Relaxed structures from a DFT study of the CsCl-type RuSi(110) / 7 atomic planes of N-terminated rock-salt TiN(111) / CsCl-type RuSi(110) junction

They can include metastable forms and reference structures, such as a clean host or a free molecule. Learned potentials proposed many of the starting structures, and made any amorphous part.

One of the parted halves (44 N, 34 Ru, 34 Si and 33 Ti atoms), relaxed in r2SCAN with the first 28 atoms held:
145
Lattice="5.0922 0 0 -1.9854 16.5885 0 0 0 41" pbc="T T F"
Si 0.206 0.355 6.5
Ru 2.752 0.355 6.5
Ru 1.014 2.725 6.5
Si 3.56 2.725 6.5
Si 1.821 5.094 6.5
Ru 4.367 5.094 6.5
Si 0.083 7.464 6.5
Ru 2.629 7.464 6.5
Ru 0.89 9.834 6.5
Si 3.436 9.834 6.5
Ru -0.848 12.204 6.5
Si 1.698 12.204 6.5
Si -0.041 14.574 6.5
Ru 2.505 14.574 6.5
Si 1.883 1.54 8.559
Ru 4.429 1.54 8.559
Si 0.144 3.91 8.559
Ru 2.69 3.91 8.559
Ru 0.952 6.279 8.559
Si 3.498 6.279 8.559
Ru -0.787 8.649 8.559
Si 1.759 8.649 8.559
Si 0.021 11.019 8.559
Ru 2.567 11.019 8.559
Ru 0.829 13.389 8.559
Si 3.375 13.389 8.559
Ru -0.91 15.758 8.559
Si 1.636 15.758 8.559
Ru 0.895 9.845 10.535
Ru 2.771 0.368 10.6
Ru 1.058 2.728 10.582
Si 3.594 2.746 10.645
Ru 4.393 5.104 10.618
Si 0.101 7.442 10.606
Ru 2.583 7.421 10.583
Si 3.403 9.833 10.598
Ru -0.88 12.2 10.58
Si 1.665 12.215 10.611
Si -0.06 14.607 10.618
Ru 2.498 14.583 10.588
Si 0.199 0.404 10.658
Si 1.835 5.059 10.668
Ru -0.792 8.644 12.47
Ru 4.467 1.594 12.632
Si 1.708 8.67 12.63
Ru 2.489 11.008 12.609
Ru 0.776 13.388 12.594
Si 3.336 13.399 12.638
Ru -0.902 15.784 12.622
Si 1.917 1.6 12.687
Ru 2.705 3.967 12.686
Si 3.624 6.275 12.723
Si -0.063 11.021 12.655
Si 1.648 15.801 12.686
Ru 0.953 6.234 12.759
Si 0.036 3.955 13.079
Ru 2.728 0.394 14.61
Ru 2.736 7.652 14.558
Ru 0.631 9.732 14.585
Ru -0.943 12.21 14.574
Ru 2.534 14.479 14.57
Si 2.443 5.222 14.681
Si 0.048 0.443 14.784
Ru 1.143 2.635 14.778
Si 0.129 7.18 14.806
Si 1.41 12.251 14.804
Si 0.005 14.731 14.755
Si 3.093 10.071 14.891
N 2.558 1.824 16.337
N 0.052 3.338 16.393
N 2.639 4.891 16.371
N 0.18 6.45 16.42
N 0.483 12.418 16.418
N 0.379 15.402 16.425
N -0.033 0.32 16.542
N 2.978 10.871 16.506
N 2.822 7.951 16.607
N 0.302 9.433 16.615
N 2.989 13.927 16.594
Ti 3.462 3.293 17.406
Ti 0.89 4.809 17.4
Ti 3.297 0.362 17.472
Ti 0.846 1.859 17.48
Ti 3.521 6.381 17.456
Ti 1.098 7.893 17.532
Ti 1.201 10.852 17.547
Ti -1.278 12.416 17.542
Ti 1.305 13.923 17.557
Ti -1.264 15.397 17.576
Ti 3.717 9.37 17.686
N 1.756 3.369 18.723
N 4.364 4.881 18.728
N 1.66 0.347 18.801
N 4.236 1.85 18.75
N 1.885 6.383 18.786
N 2.113 12.416 18.84
N -0.4 13.915 18.841
N 2.158 15.433 18.83
N -0.587 7.889 18.863
N 2.006 9.41 18.889
N -0.472 10.921 18.873
Ti -0.044 0.369 20.017
Ti 2.558 1.879 20.002
Ti 0.065 3.375 19.982
Ti 2.669 4.864 19.966
Ti 0.191 6.376 20.016
Ti 2.817 7.907 20.112
Ti 0.345 9.422 20.118
Ti 2.922 10.936 20.103
Ti 0.412 12.43 20.073
Ti 2.999 13.94 20.088
Ti 0.491 15.445 20.066
N 0.863 1.868 21.127
N 3.461 3.367 21.114
N 0.97 4.857 21.121
N 3.359 0.367 21.154
N 3.576 6.364 21.153
N 1.093 7.872 21.199
N 3.694 9.395 21.225
N 1.207 10.915 21.229
N -1.296 12.427 21.222
N 1.292 13.938 21.2
N -1.214 15.447 21.184
Ti 1.715 0.427 22.693
Ti 4.308 1.932 22.669
Ti 1.811 3.437 22.66
Ti 4.414 4.941 22.67
Ti 1.931 6.449 22.707
Ti -0.551 7.958 22.748
Ti -0.359 14.001 22.746
Ti 2.233 15.51 22.724
Ti 2.052 9.47 22.775
Ti -0.448 10.982 22.772
Ti 2.143 12.491 22.761
N 2.591 1.91 23.44
N 0.097 3.404 23.433
N 2.699 4.899 23.442
N -0.004 0.411 23.462
N 0.209 6.398 23.468
N 2.814 7.911 23.503
N 0.323 9.433 23.523
N 2.922 10.955 23.533
N 0.422 12.47 23.523
N 3.012 13.983 23.509
N 0.51 15.493 23.485

One of the parted halves (35 Ru and 35 Si atoms), relaxed in r2SCAN with the first 28 atoms held:
70
Lattice="5.0922 0 0 -1.9854 16.5885 0 0 0 41" pbc="T T F"
Ru 2.132 0.805 31.379
Si 4.678 0.805 31.379
Ru 0.393 3.175 31.379
Si 2.939 3.175 31.379
Si 1.201 5.545 31.379
Ru 3.747 5.545 31.379
Si -0.538 7.915 31.379
Ru 2.008 7.915 31.379
Ru 0.27 10.285 31.379
Si 2.816 10.285 31.379
Ru -1.469 12.654 31.379
Si 1.077 12.654 31.379
Si -0.661 15.024 31.379
Ru 1.885 15.024 31.379
Si 1.262 1.99 33.438
Ru 3.808 1.99 33.438
Si -0.476 4.36 33.438
Ru 2.07 4.36 33.438
Ru 0.331 6.73 33.438
Si 2.877 6.73 33.438
Si 1.139 9.1 33.438
Ru 3.685 9.1 33.438
Si -0.6 11.469 33.438
Ru 1.946 11.469 33.438
Ru 0.208 13.839 33.438
Si 2.754 13.839 33.438
Ru -1.531 16.209 33.438
Si 1.016 16.209 33.438
Si 1.261 1.991 25.177
Si -0.476 4.359 25.178
Si 2.875 6.732 25.179
Si 1.138 9.099 25.179
Si -0.601 11.471 25.179
Si 2.756 13.836 25.178
Si 1.015 16.208 25.178
Ru 3.808 1.989 25.293
Ru 2.07 4.36 25.294
Ru 0.33 6.728 25.294
Ru 3.685 9.1 25.296
Ru 1.946 11.468 25.297
Ru 0.209 13.839 25.296
Ru -1.531 16.208 25.293
Si 4.677 0.806 27.22
Si 2.938 3.175 27.22
Si 1.2 5.545 27.221
Si -0.539 7.914 27.222
Si 2.816 10.284 27.222
Si 1.077 12.655 27.222
Si -0.662 15.024 27.221
Ru 2.131 0.806 27.318
Ru 0.392 3.176 27.318
Ru 3.746 5.546 27.319
Ru 2.007 7.915 27.319
Ru 0.269 10.285 27.32
Ru -1.47 12.655 27.32
Ru 1.885 15.025 27.319
Si 1.262 1.991 29.326
Ru 3.809 1.99 29.34
Si -0.477 4.36 29.326
Ru 2.07 4.359 29.341
Ru 0.331 6.73 29.341
Si 2.876 6.73 29.326
Si 1.138 9.1 29.327
Ru 3.684 9.099 29.341
Si -0.599 11.47 29.327
Ru 1.946 11.47 29.341
Ru 0.208 13.839 29.341
Si 2.754 13.84 29.327
Ru -1.53 16.209 29.341
Si 1.016 16.209 29.326
